Relaxed structures from a DFT study of S on Si's site in Si (Fd-3m)

They can include metastable forms and reference structures, such as a clean host or a free molecule. Learned potentials proposed many of the starting structures, and made any amorphous part.

A periodic cell (SSi255, charge +2), relaxed in HSE06:
256
Lattice="-10.8781 10.8781 10.8781 10.8781 -10.8781 10.8781 10.8781 10.8781 -10.8781" pbc="T T T"
Si 9.517 9.518 -9.516
Si 8.158 10.878 -8.158
Si 6.799 9.52 -6.798
Si 12.235 9.516 -6.801
Si 6.8 14.953 -6.799
Si 8.156 8.157 -5.441
Si 13.596 8.157 -5.444
Si 5.443 10.878 -5.434
Si 10.876 10.877 -5.444
Si 9.518 4.08 -4.079
Si 14.958 4.085 -4.073
Si 6.799 6.799 -4.079
Si 12.238 6.798 -4.083
Si 4.079 9.52 -4.078
Si 9.517 9.519 -4.083
Si 6.804 12.239 -4.073
Si 4.078 14.953 -4.078
Si 5.436 2.717 -2.715
Si 16.314 2.721 -2.717
Si 8.155 5.436 -2.723
Si 13.592 5.446 -2.713
Si 5.436 8.157 -2.722
Si 10.869 8.15 -2.729
Si 2.719 10.878 -2.719
Si 8.165 10.873 -2.712
Si 5.44 13.595 -2.717
Si 2.724 16.324 -2.726
Si 1.36 4.081 -1.355
Si 6.799 4.08 -1.359
Si 12.238 4.075 -1.361
Si 4.08 6.793 -1.365
Si 9.515 6.796 -1.363
Si 1.361 9.518 -1.36
Si 6.794 9.519 -1.361
Si 12.236 9.517 -1.384
Si 4.077 12.238 -1.36
Si 4.078 17.676 -1.355
Si 1.358 20.395 -1.35
Si 4.08 1.361 -1.35
Si -0.002 0.002 0.005
Si 5.44 -0.001 0.005
Si 2.718 2.721 0.005
Si 8.156 2.717 -0.001
Si 13.596 2.715 -0.001
Si -0.002 5.442 0.003
Si 5.436 5.436 -0.001
Si 10.869 5.429 -0.008
Si 16.314 5.435 0.003
Si 2.719 8.154 -0.004
Si 8.148 8.15 -0.008
Si 13.561 8.155 -0.003
Si 10.875 10.842 -0.003
Si 0.004 10.88 -0.001
Si 5.434 10.877 -0.001
Si 2.72 13.602 -0.004
Si 8.154 13.595 0.003
Si 0.002 16.32 -0.001
Si 4.081 -1.362 1.363
Si 9.517 -1.358 1.36
Si 14.959 -1.357 1.358
Si 1.357 1.362 1.363
Si 6.799 1.36 1.362
Si 12.235 1.357 1.358
Si 17.677 1.358 1.36
Si 4.079 4.08 1.362
Si 9.517 4.075 1.361
Si 14.959 4.07 1.358
Si 1.361 6.798 1.36
Si 6.794 6.798 1.361
Si 12.236 6.775 1.359
Si -1.351 9.517 1.359
Si 4.076 9.516 1.358
Si 9.494 9.517 1.359
Si 1.362 12.24 1.358
Si 6.789 12.239 1.358
Si -1.356 14.959 1.361
Si 4.077 14.958 1.36
Si 1.359 17.676 1.362
Si 10.876 -2.715 2.721
Si 16.318 -2.715 2.718
Si 2.719 0 2.72
Si 8.158 0 2.72
Si 13.597 0 2.72
Si -0.005 2.724 2.72
Si 5.443 2.724 2.719
Si 10.876 2.715 2.718
Si 16.318 2.715 2.721
Si -2.727 5.446 2.725
Si 2.719 5.439 2.72
Si 8.165 5.446 2.715
Si 13.597 5.423 2.72
Si 0.004 8.157 2.721
Si 5.434 8.157 2.718
Si 10.874 8.155 2.683
Si -2.704 10.878 2.72
Si 2.719 10.878 2.72
Si 8.142 10.878 2.72
Si 0.004 13.599 2.718
Si 5.434 13.599 2.721
Si 2.719 16.317 2.72
Si -0.005 19.033 2.719
Si 9.517 -4.075 4.079
Si 14.959 -4.07 4.081
Si 6.799 -1.36 4.078
Si 12.236 -1.357 4.082
Si -1.361 1.36 4.078
Si 4.081 1.362 4.077
Si 9.517 1.358 4.08
Si 14.959 1.357 4.082
Si 1.359 4.08 4.078
Si 6.804 4.085 4.081
Si 12.236 4.07 4.081
Si -1.356 6.798 4.079
Si 4.077 6.798 4.08
Si 9.524 6.805 4.09
Si 14.958 6.774 4.081
Si -4.055 9.517 4.081
Si 1.362 9.516 4.082
Si 6.789 9.517 4.081
Si 12.199 9.48 4.118
Si -1.351 12.24 4.081
Si 4.076 12.24 4.082
Si 9.493 12.239 4.081
Si -4.086 14.951 4.09
Si 1.361 14.958 4.08
Si 6.794 14.959 4.079
Si -1.366 17.671 4.081
Si 5.436 -5.436 5.441
Si 10.869 -5.429 5.448
Si 16.314 -5.435 5.436
Si 8.156 -2.717 5.441
Si 13.596 -2.715 5.441
Si 5.44 0.002 5.434
Si 10.873 0.001 5.444
Si -2.717 2.717 5.441
Si 2.721 2.721 5.435
Si 8.161 2.721 5.437
Si 13.599 2.715 5.441
Si -5.431 5.429 5.448
Si 0.002 5.437 5.441
Si 5.44 5.442 5.437
Si 10.881 5.435 5.436
Si -2.71 8.15 5.448
Si 2.72 8.154 5.444
Si 8.154 8.162 5.436
Si -5.436 10.842 5.443
Si 0.004 10.877 5.441
Si 5.434 10.88 5.441
Si -2.716 13.595 5.436
Si 2.719 13.602 5.444
Si -0.002 16.315 5.437
Si 9.515 -6.796 6.802
Si 6.799 -4.08 6.798
Si 12.238 -4.075 6.8
Si 4.08 -1.361 6.79
Si 9.512 -1.361 6.805
Si 1.358 1.361 6.79
Si 6.8 1.359 6.795
Si 12.237 1.358 6.8
Si -1.36 4.08 6.798
Si 4.078 4.081 6.795
Si 9.518 4.079 6.799
Si -4.077 6.796 6.802
Si 1.358 6.793 6.805
Si 6.798 6.799 6.799
Si 12.227 6.805 6.793
Si -6.798 9.517 6.824
Si -1.356 9.519 6.8
Si 4.077 9.518 6.8
Si 9.524 9.508 6.793
Si -4.086 12.249 6.793
Si 1.361 12.238 6.8
Si 6.794 12.238 6.8
Si -6.788 14.951 6.793
Si 2.719 0 8.142
Si 5.447 2.728 8.149
Si 10.869 -8.15 8.169
Si 8.155 -5.436 8.162
Si 13.592 -5.446 8.152
Si 5.436 -2.717 8.155
Si 10.876 -2.717 8.162
Si 8.151 0.005 8.166
Si 0.002 2.717 8.155
Si 10.88 2.721 8.156
Si -2.717 5.436 8.162
Si 2.725 5.432 8.166
Si 8.162 5.443 8.155
Si -5.431 8.15 8.169
Si 0.002 8.157 8.161
Si 5.44 8.161 8.156
Si 10.881 8.162 8.163
Si -8.159 10.878 8.175
Si -2.727 10.873 8.152
Si 2.719 10.878 8.159
Si 8.165 10.884 8.152
Si -0.002 13.595 8.156
Si 9.517 -9.519 9.523
Si 6.799 -6.799 9.518
Si 4.09 -4.073 9.525
Si 9.519 -4.08 9.518
Si 6.792 -1.371 9.525
Si -1.354 1.371 9.525
Si 4.08 1.361 9.494
Si 9.522 1.359 9.517
Si -4.08 4.08 9.518
Si 1.348 4.073 9.525
Si 6.802 4.083 9.515
Si 12.237 4.085 9.513
Si -1.36 6.8 9.518
Si 4.078 6.804 9.517
Si 9.518 6.799 9.519
Si -4.078 9.519 9.523
Si 1.359 9.52 9.518
Si 6.804 9.518 9.513
Si -1.366 12.239 9.513
Si 4.079 12.236 9.518
Si 8.156 -8.157 10.881
Si 8.162 -2.717 10.881
Si 5.442 0.037 10.875
Si 2.756 2.723 10.875
Si 8.168 2.728 10.87
Si -5.438 5.436 10.881
Si 0.002 5.443 10.881
Si 5.447 5.45 10.87
Si -8.157 8.157 10.883
Si -2.717 8.157 10.881
Si 2.721 8.164 10.877
Si 8.161 8.161 10.877
Si -0.005 10.878 10.874
Si 5.443 10.879 10.874
Si 9.512 -6.793 12.237
Si 6.792 -4.073 12.228
Si 4.117 -1.398 12.2
Si 1.321 1.398 12.2
Si 6.823 1.361 12.237
Si -1.354 4.073 12.227
Si 4.08 4.104 12.237
Si -4.074 6.793 12.237
Si 1.358 6.808 12.237
Si 6.8 6.803 12.239
Si 5.442 -2.723 13.635
S 2.719 0 13.598
Si -0.004 2.723 13.635
Si 5.442 2.723 13.561
Si -2.713 5.432 13.603
Si 8.151 5.432 13.593
Si 2.719 5.455 13.598
Si -5.435 8.154 13.598
Si 4.117 1.398 14.996
Si 1.358 4.104 14.959
Si -6.799 6.798 14.956
Si 2.756 -2.723 16.321
Si -0.004 0.037 16.321
Si -2.73 2.728 16.326
Si 2.682 2.723 16.321
Si 1.358 1.361 17.702

A periodic cell (SSi255, charge +1, net moment 1 μB), relaxed in HSE06:
256
Lattice="-10.8781 10.8781 10.8781 10.8781 -10.8781 10.8781 10.8781 10.8781 -10.8781" pbc="T T T"
Si 9.518 9.518 -9.517
Si 10.876 8.157 -8.159
Si 8.158 10.878 -8.158
Si 6.798 9.519 -6.798
Si 12.237 9.517 -6.8
Si 8.156 8.157 -5.44
Si 13.596 8.158 -5.441
Si 5.44 10.878 -5.437
Si 10.877 10.877 -5.441
Si 9.517 4.078 -4.08
Si 14.957 4.082 -4.076
Si 6.797 6.797 -4.08
Si 12.237 6.797 -4.082
Si 4.079 9.519 -4.079
Si 9.516 9.518 -4.082
Si 6.801 12.238 -4.077
Si 4.079 14.954 -4.077
Si 16.315 2.721 -2.717
Si 8.155 5.436 -2.722
Si 13.594 5.442 -2.716
Si 5.437 8.157 -2.721
Si 10.872 8.153 -2.726
Si 2.719 10.878 -2.719
Si 8.161 10.875 -2.717
Si 5.44 13.596 -2.717
Si 2.722 16.32 -2.723
Si 4.079 1.36 -1.354
Si 14.957 1.359 -1.36
Si 1.359 4.081 -1.356
Si 6.797 4.078 -1.361
Si 12.237 4.076 -1.361
Si 4.079 6.796 -1.362
Si 9.515 6.796 -1.362
Si 1.36 9.518 -1.36
Si 6.795 9.518 -1.361
Si 12.235 9.516 -1.374
Si 4.078 12.238 -1.359
Si 4.079 17.675 -1.356
Si -0.001 0.001 0.003
Si 5.439 -0.002 0.003
Si 10.876 -0.001 -0.001
Si 16.319 0.001 -0.002
Si 2.718 2.72 0.003
Si 8.156 2.718 -0.001
Si 13.596 2.717 0
Si -0.002 5.441 0.002
Si 5.437 5.437 -0.001
Si 10.872 5.432 -0.006
Si 16.314 5.439 0.004
Si 2.718 8.157 -0.002
Si 8.151 8.153 -0.005
Si 13.572 8.155 -0.003
Si 0.002 10.88 0
Si 5.436 10.877 0
Si 10.874 10.853 -0.003
Si 2.72 13.6 -0.002
Si 8.158 13.594 0.004
Si 0.001 16.319 -0.001
Si 4.08 -1.361 1.362
Si 9.518 -1.359 1.36
Si 14.958 -1.358 1.359
Si 1.358 1.361 1.362
Si 6.798 1.36 1.361
Si 12.236 1.358 1.359
Si 17.677 1.359 1.36
Si 4.079 4.079 1.361
Si 9.516 4.076 1.36
Si 14.957 4.074 1.36
Si 1.36 6.799 1.36
Si 6.795 6.797 1.36
Si 12.235 6.784 1.358
Si -1.355 9.518 1.36
Si 4.077 9.517 1.359
Si 9.503 9.516 1.358
Si 1.361 12.239 1.359
Si 6.793 12.238 1.36
Si -1.357 14.959 1.36
Si 4.078 14.957 1.36
Si 1.359 17.677 1.361
Si 5.44 -2.721 2.72
Si 10.877 -2.717 2.721
Si 16.317 -2.717 2.718
Si 2.719 0 2.72
Si 8.158 0 2.72
Si 13.597 0 2.72
Si -0.002 2.721 2.72
Si 5.441 2.722 2.719
Si 10.877 2.717 2.719
Si 16.317 2.717 2.721
Si -2.723 5.442 2.723
Si 2.719 5.439 2.72
Si 8.162 5.443 2.716
Si 13.597 5.431 2.72
Si 0.002 8.158 2.721
Si 5.436 8.158 2.719
Si 10.875 8.156 2.695
Si -2.712 10.878 2.72
Si 2.719 10.878 2.72
Si 8.15 10.878 2.72
Si 0.002 13.598 2.718
Si 5.436 13.598 2.721
Si 2.719 16.317 2.72
Si 4.079 -4.079 4.079
Si 9.516 -4.076 4.08
Si 14.957 -4.074 4.08
Si 6.798 -1.36 4.079
Si 12.237 -1.358 4.08
Si -1.36 1.36 4.079
Si 4.08 1.361 4.078
Si 9.518 1.359 4.08
Si 14.958 1.358 4.08
Si -4.078 4.076 4.08
Si 1.359 4.079 4.079
Si 6.801 4.082 4.079
Si 12.237 4.074 4.08
Si -1.357 6.797 4.08
Si 4.078 6.799 4.08
Si 9.523 6.804 4.084
Si 14.96 6.783 4.082
Si -4.065 9.516 4.082
Si 1.361 9.518 4.08
Si 6.793 9.518 4.08
Si 12.19 9.47 4.128
Si -1.355 12.238 4.08
Si 4.077 12.239 4.081
Si 9.503 12.24 4.082
Si -4.085 14.952 4.083
Si 1.36 14.958 4.08
Si -1.363 17.674 4.08
Si 5.437 -5.437 5.441
Si 10.872 -5.432 5.445
Si 8.156 -2.718 5.441
Si 13.596 -2.717 5.44
Si 5.439 0.001 5.437
Si 10.876 0 5.441
Si -2.718 2.718 5.441
Si 2.721 2.72 5.437
Si 8.16 2.721 5.438
Si 13.598 2.717 5.44
Si -5.434 5.432 5.445
Si 0.001 5.437 5.441
Si 5.44 5.441 5.438
Si 10.881 5.439 5.436
Si -2.713 8.153 5.445
Si 2.719 8.157 5.441
Si 8.158 8.162 5.436
Si -5.436 10.853 5.443
Si 0.002 10.877 5.44
Si 5.436 10.879 5.44
Si -2.72 13.595 5.436
Si 2.718 13.599 5.441
Si -0.002 16.315 5.438
Si 9.515 -6.797 6.802
Si 6.797 -4.078 6.8
Si 12.237 -4.076 6.801
Si 4.079 -1.36 6.794
Si 9.515 -1.36 6.802
Si 1.359 1.36 6.794
Si 6.8 1.36 6.796
Si 12.237 1.359 6.799
Si -1.359 4.078 6.8
Si 4.079 4.081 6.796
Si 9.519 4.081 6.798
Si -4.077 6.796 6.802
Si 1.359 6.796 6.802
Si 6.8 6.8 6.798
Si 12.234 6.804 6.794
Si -6.797 9.516 6.814
Si -1.357 9.518 6.801
Si 4.078 9.518 6.799
Si 9.523 9.514 6.794
Si -4.084 12.242 6.795
Si 1.36 12.238 6.799
Si 6.795 12.238 6.801
Si -6.795 14.953 6.794
Si 10.872 -8.153 8.166
Si 8.155 -5.436 8.162
Si 13.594 -5.442 8.156
Si 5.435 -2.716 8.159
Si 10.876 -2.718 8.161
Si 2.719 0 8.151
Si 8.155 0.003 8.162
Si 0.003 2.716 8.159
Si 5.444 2.725 8.152
Si 10.879 2.721 8.157
Si -2.717 5.436 8.162
Si 2.722 5.436 8.162
Si 8.161 5.442 8.156
Si -5.434 8.153 8.166
Si 0.001 8.157 8.161
Si 5.44 8.16 8.157
Si 10.881 8.162 8.159
Si -8.159 10.878 8.167
Si -2.723 10.875 8.156
Si 2.719 10.878 8.159
Si 8.162 10.881 8.155
Si -5.443 13.594 8.159
Si -0.002 13.596 8.157
Si 9.516 -9.518 9.522
Si 6.797 -6.798 9.52
Si 4.083 -4.075 9.523
Si 9.517 -4.078 9.52
Si 6.793 -1.364 9.524
Si -1.356 1.364 9.523
Si 4.081 1.362 9.504
Si 9.521 1.36 9.517
Si -4.078 4.078 9.52
Si 1.355 4.075 9.523
Si 6.801 4.082 9.516
Si 12.238 4.082 9.516
Si -1.359 6.797 9.52
Si 4.079 6.802 9.517
Si 9.519 6.8 9.517
Si -9.519 9.518 9.524
Si -4.078 9.518 9.522
Si 1.359 9.519 9.519
Si 6.801 9.519 9.516
Si -1.363 12.238 9.516
Si 8.156 -8.157 10.88
Si 8.158 -2.716 10.882
Si 5.441 0.025 10.876
Si 2.743 2.723 10.875
Si 8.165 2.725 10.873
Si -5.438 5.437 10.88
Si 0.003 5.439 10.882
Si 5.444 5.446 10.873
Si -8.158 8.158 10.881
Si -2.718 8.157 10.88
Si 2.72 8.161 10.878
Si 8.16 8.16 10.877
Si 9.515 -6.796 12.238
Si 6.794 -4.075 12.234
Si 4.129 -1.411 12.189
Si 1.307 1.411 12.187
Si 6.813 1.362 12.236
Si -1.356 4.075 12.234
Si 4.081 4.094 12.236
Si -4.078 6.797 12.238
Si 1.359 6.804 12.238
Si 6.8 6.802 12.238
Si 5.442 -2.724 13.623
S 2.72 0 13.598
Si -0.005 2.723 13.623
Si 5.441 2.722 13.573
Si -2.718 5.437 13.601
Si 2.719 5.447 13.598
Si 8.155 5.436 13.595
Si 4.129 1.409 15.009
Si -4.083 4.081 14.958
Si 1.357 4.094 14.96
Si 2.745 -2.722 16.32
Si -0.003 0.025 16.32
Si -2.727 2.725 16.323
Si 2.694 2.723 16.321
Si 5.436 5.439 16.314
Si 1.357 1.362 17.692

A periodic cell (SSi255), relaxed in HSE06:
256
Lattice="-10.8781 10.8781 10.8781 10.8781 -10.8781 10.8781 10.8781 10.8781 -10.8781" pbc="T T T"
Si 9.519 9.519 -9.519
Si 10.878 8.159 -8.159
Si 8.158 10.878 -8.159
Si 9.517 6.798 -6.8
Si 6.798 9.518 -6.799
Si 8.156 8.157 -5.44
Si 5.439 10.878 -5.439
Si 14.956 4.08 -4.079
Si 6.796 6.795 -4.082
Si 12.236 6.797 -4.081
Si 4.078 9.518 -4.08
Si 9.516 9.517 -4.081
Si 6.799 12.237 -4.079
Si 4.08 14.956 -4.077
Si 16.316 2.722 -2.717
Si 8.156 5.436 -2.722
Si 13.595 5.439 -2.719
Si 5.437 8.157 -2.721
Si 10.874 8.155 -2.724
Si 2.719 10.878 -2.719
Si 8.159 10.876 -2.719
Si 5.441 13.596 -2.717
Si 2.721 16.318 -2.72
Si 4.078 1.359 -1.359
Si 9.518 1.358 -1.36
Si 14.957 1.361 -1.359
Si 1.358 4.082 -1.358
Si 6.796 4.076 -1.363
Si 12.236 4.077 -1.362
Si 4.077 6.799 -1.36
Si 9.516 6.797 -1.362
Si 1.359 9.519 -1.359
Si 6.797 9.517 -1.362
Si 12.234 9.514 -1.366
Si 4.08 12.238 -1.359
Si 1.361 14.958 -1.36
Si 0 0.002 0
Si 5.439 -0.001 0
Si 10.878 -0.001 0
Si 16.317 0.001 0
Si 2.718 2.72 0
Si 8.156 2.718 -0.002
Si 13.596 2.719 0
Si -0.002 5.441 0.001
Si 5.437 5.437 -0.002
Si 10.874 5.435 -0.004
Si 2.718 8.159 0
Si 8.154 8.155 -0.004
Si 13.582 8.157 -0.002
Si 0 10.88 0
Si 5.439 10.877 0
Si 10.876 10.862 -0.002
Si 2.72 13.598 0
Si 0.001 16.319 -0.002
Si 4.079 -1.36 1.361
Si 9.519 -1.36 1.36
Si 14.957 -1.358 1.36
Si 1.359 1.36 1.361
Si 6.798 1.359 1.359
Si 12.237 1.359 1.36
Si 17.676 1.361 1.36
Si -1.36 4.08 1.361
Si 4.078 4.079 1.359
Si 9.516 4.077 1.358
Si 14.957 4.079 1.36
Si 1.359 6.8 1.36
Si 6.796 6.797 1.359
Si 12.234 6.793 1.356
Si -1.359 9.519 1.361
Si 4.078 9.518 1.36
Si 9.512 9.515 1.356
Si 1.361 12.238 1.36
Si 6.798 12.237 1.361
Si -1.358 14.96 1.359
Si 4.08 14.957 1.36
Si 1.36 17.678 1.359
Si 5.439 -2.719 2.72
Si 10.878 -2.719 2.721
Si 16.317 -2.719 2.718
Si 2.719 0 2.72
Si 8.158 0 2.72
Si 13.597 0 2.72
Si 0 2.72 2.72
Si 5.439 2.72 2.719
Si 10.878 2.719 2.718
Si 16.317 2.719 2.721
Si -2.72 5.439 2.722
Si 2.719 5.439 2.72
Si 8.159 5.44 2.718
Si 13.597 5.439 2.72
Si 0 8.159 2.721
Si 5.438 8.159 2.718
Si 10.876 8.157 2.704
Si -2.719 10.878 2.72
Si 2.719 10.878 2.72
Si 8.158 10.878 2.72
Si 0 13.598 2.718
Si 5.439 13.598 2.721
Si 2.719 16.317 2.72
Si 4.078 -4.079 4.08
Si 9.516 -4.077 4.081
Si 14.956 -4.078 4.079
Si 1.359 -1.36 4.078
Si 6.798 -1.359 4.08
Si 12.238 -1.358 4.079
Si -1.36 1.359 4.08
Si 4.079 1.36 4.078
Si 9.519 1.361 4.079
Si 14.957 1.359 4.079
Si -4.077 4.077 4.081
Si 1.36 4.079 4.08
Si 6.799 4.08 4.078
Si 12.238 4.079 4.079
Si -1.358 6.797 4.081
Si 4.08 6.8 4.079
Si 9.523 6.804 4.078
Si -4.074 9.514 4.083
Si 1.361 9.518 4.079
Si 6.798 9.519 4.079
Si 12.179 9.46 4.138
Si -1.359 12.237 4.079
Si 4.078 12.238 4.079
Si 1.359 14.957 4.079
Si 5.437 -5.437 5.441
Si 10.874 -5.434 5.443
Si 2.718 -2.719 5.439
Si 8.156 -2.718 5.441
Si 13.596 -2.719 5.439
Si 0 -0.001 5.439
Si 5.439 0.002 5.439
Si 10.878 0.001 5.439
Si -2.718 2.718 5.441
Si 2.721 2.72 5.439
Si 8.16 2.722 5.438
Si 13.599 2.719 5.439
Si -5.436 5.435 5.443
Si 0.001 5.437 5.441
Si 5.441 5.441 5.438
Si 10.882 5.444 5.435
Si -2.715 8.155 5.443
Si 2.72 8.159 5.439
Si 8.163 8.163 5.435
Si -5.438 10.862 5.441
Si 0 10.877 5.439
Si 5.439 10.88 5.439
Si -2.724 13.594 5.435
Si 2.718 13.598 5.439
Si -0.002 16.315 5.438
Si 9.516 -6.797 6.801
Si 6.796 -4.076 6.803
Si 12.236 -4.077 6.801
Si 4.078 -1.359 6.798
Si 9.518 -1.358 6.799
Si 1.36 1.359 6.798
Si 6.801 1.361 6.797
Si 12.238 1.361 6.798
Si -1.357 4.076 6.802
Si 4.08 4.082 6.797
Si 9.521 4.083 6.796
Si -4.078 6.797 6.801
Si 1.361 6.798 6.799
Si 6.802 6.802 6.796
Si 12.239 6.804 6.794
Si -6.795 9.515 6.805
Si -1.358 9.517 6.801
Si 4.08 9.519 6.798
Si 9.523 9.52 6.794
Si -4.084 12.236 6.794
Si 1.359 12.238 6.798
Si 6.796 12.239 6.801
Si -1.364 14.955 6.796
Si 10.874 -8.155 8.163
Si 8.156 -5.436 8.161
Si 13.595 -5.439 8.158
Si 5.435 -2.715 8.163
Si 10.876 -2.718 8.161
Si 2.719 0 8.158
Si 8.158 0.002 8.159
Si 0.004 2.716 8.163
Si 5.442 2.723 8.154
Si 10.879 2.722 8.157
Si -2.717 5.436 8.161
Si 2.721 5.439 8.159
Si 8.161 5.442 8.156
Si -5.436 8.155 8.163
Si 0.001 8.157 8.161
Si 5.441 8.16 8.157
Si 10.882 8.163 8.154
Si -8.159 10.878 8.159
Si -2.72 10.876 8.158
Si 2.719 10.878 8.159
Si 8.159 10.88 8.158
Si -5.443 13.594 8.154
Si -0.002 13.596 8.157
Si 9.516 -9.517 9.521
Si 6.796 -6.795 9.521
Si 4.077 -4.074 9.523
Si 9.514 -4.076 9.521
Si 6.793 -1.358 9.524
Si -1.355 1.358 9.523
Si 4.083 1.364 9.512
Si 9.52 1.361 9.516
Si -4.076 4.076 9.521
Si 1.361 4.074 9.524
Si 6.8 4.081 9.517
Si -6.798 6.797 9.521
Si -1.357 6.795 9.521
Si 4.08 6.801 9.516
Si 9.521 6.802 9.515
Si -9.518 9.519 9.519
Si -4.077 9.517 9.52
Si 1.36 9.518 9.519
Si 6.799 9.52 9.518
Si 8.156 -8.156 10.88
Si 5.435 -5.434 10.882
Si 8.154 -2.715 10.882
Si 5.44 0.016 10.877
Si -2.715 2.716 10.882
Si 2.735 2.721 10.877
Si 8.163 2.723 10.875
Si -5.437 5.437 10.88
Si 0.004 5.435 10.882
Si 5.442 5.444 10.875
Si -8.157 8.159 10.879
Si -2.718 8.157 10.88
Si 2.721 8.159 10.878
Si 8.16 8.16 10.876
Si 6.794 -4.074 12.24
Si 4.138 -1.419 12.179
Si 1.3 1.419 12.179
Si 6.805 1.364 12.234
Si -1.355 4.075 12.24
Si 4.083 4.086 12.234
Si -4.079 6.799 12.24
Si 1.36 6.8 12.239
Si 6.801 6.801 12.237
Si 5.441 -2.721 13.614
S 2.719 0 13.598
Si -0.002 2.722 13.614
Si 5.44 2.721 13.582
Si -2.72 5.439 13.6
Si 2.719 5.44 13.598
Si 8.158 5.439 13.596
Si 4.083 -4.085 14.962
Si -1.366 1.364 14.962
Si 4.138 1.419 15.017
Si -4.082 4.082 14.959
Si 1.355 4.086 14.962
Si 6.793 4.074 14.956
Si 2.735 -2.721 16.319
Si -0.002 0.016 16.319
Si -2.724 2.723 16.321
Si 2.703 2.722 16.319
Si 5.435 5.435 16.313
Si 1.355 1.364 17.683
Si 4.077 4.075 17.672
